Relaxed point defects in GeCu2Zn2Cd2S7 (Imm2)

Each is one defect in a periodic cell, named by the atoms that it adds and removes. Nearby atoms may have rearranged, and its site needn't be the most stable one. Unless it was free, the lattice is the bulk crystal's, which may come from another functional.

One Cd vacancy (Cd11Cu12Ge6S42Zn12, net moment 0.9 μB), relaxed in r2SCAN:
83
Lattice="-3.8655 0 -10.8755 -11.5965 0 0 -25.1257 13.6765 -2.7189" pbc="T T T"
S -34.788 13.672 -12.245
S -27.055 10.047 -12.065
S -30.919 10.057 -12.144
S -23.2 10.051 -12.146
S -23.19 5.668 -11.91
S -19.334 5.673 -11.908
S -15.457 5.773 -11.728
Cu -27.058 11.872 -10.801
Zn -19.313 3.735 -10.67
Zn -11.606 3.728 -10.674
Zn -15.467 3.755 -10.734
Cd -23.327 7.938 -10.747
Cd -19.2 7.943 -10.746
Cu -34.798 11.833 -10.738
Cu -30.915 11.842 -10.74
S -13.525 0.002 -9.521
S -5.801 0.003 -9.523
S -32.857 11.853 -9.503
S -28.988 11.856 -9.495
S -25.128 11.855 -9.493
S -21.26 3.607 -9.417
S -17.387 3.619 -9.406
S -13.537 3.607 -9.412
S -25.374 8.043 -9.371
S -28.745 8.051 -9.376
S -21.263 8.01 -9.267
Cd -17.347 5.872 -8.211
Cd -13.573 5.863 -8.203
Ge -36.722 13.666 -8.201
Ge -32.856 13.671 -8.205
Ge -28.989 13.666 -8.201
Cd -21.263 5.765 -8.103
Cu -17.391 1.841 -8.006
Cu -13.527 1.813 -8.038
Cu -9.666 1.824 -8.012
Zn -28.969 9.829 -8.007
Zn -25.145 9.826 -8.007
Zn -21.262 9.917 -7.98
S -15.458 1.821 -6.766
S -11.597 1.82 -6.768
S -7.732 1.822 -6.773
S -34.791 13.673 -6.797
S -30.92 13.671 -6.797
S -27.057 13.674 -6.792
S -30.912 10.035 -6.73
S -23.207 10.032 -6.724
S -27.057 10.054 -6.693
S -19.285 5.678 -6.555
S -23.235 5.678 -6.548
S -15.462 5.667 -6.521
Cd -27.036 7.91 -5.366
Cd -19.345 7.907 -5.368
Zn -19.328 3.769 -5.259
Zn -11.606 3.763 -5.255
Cd -23.2 7.908 -5.349
Cu -30.924 11.815 -5.314
Cu -27.049 11.833 -5.293
Cu -23.198 11.823 -5.321
Zn -15.448 3.759 -5.243
S -32.858 11.832 -4.077
S -28.992 11.849 -4.064
S -25.12 11.837 -4.06
S -17.395 3.627 -3.987
S -13.523 3.654 -3.961
S -9.666 3.663 -3.987
S -21.262 7.982 -3.753
S -17.396 8.003 -3.782
S -25.125 7.984 -3.738
Ge -32.84 13.657 -2.787
Ge -25.14 13.663 -2.781
Cu -13.524 1.837 -2.597
Cu -9.665 1.85 -2.614
Cu -5.801 1.833 -2.59
Cd -17.394 5.757 -2.63
Cd -21.37 5.749 -2.514
Cd -13.417 5.752 -2.505
Zn -28.991 9.928 -2.511
Zn -25.063 9.915 -2.465
Zn -21.321 9.912 -2.474
S -11.591 1.811 -1.352
S -7.736 1.815 -1.35
S -3.864 1.822 -1.347
Ge -3.866 -0.001 -0.055
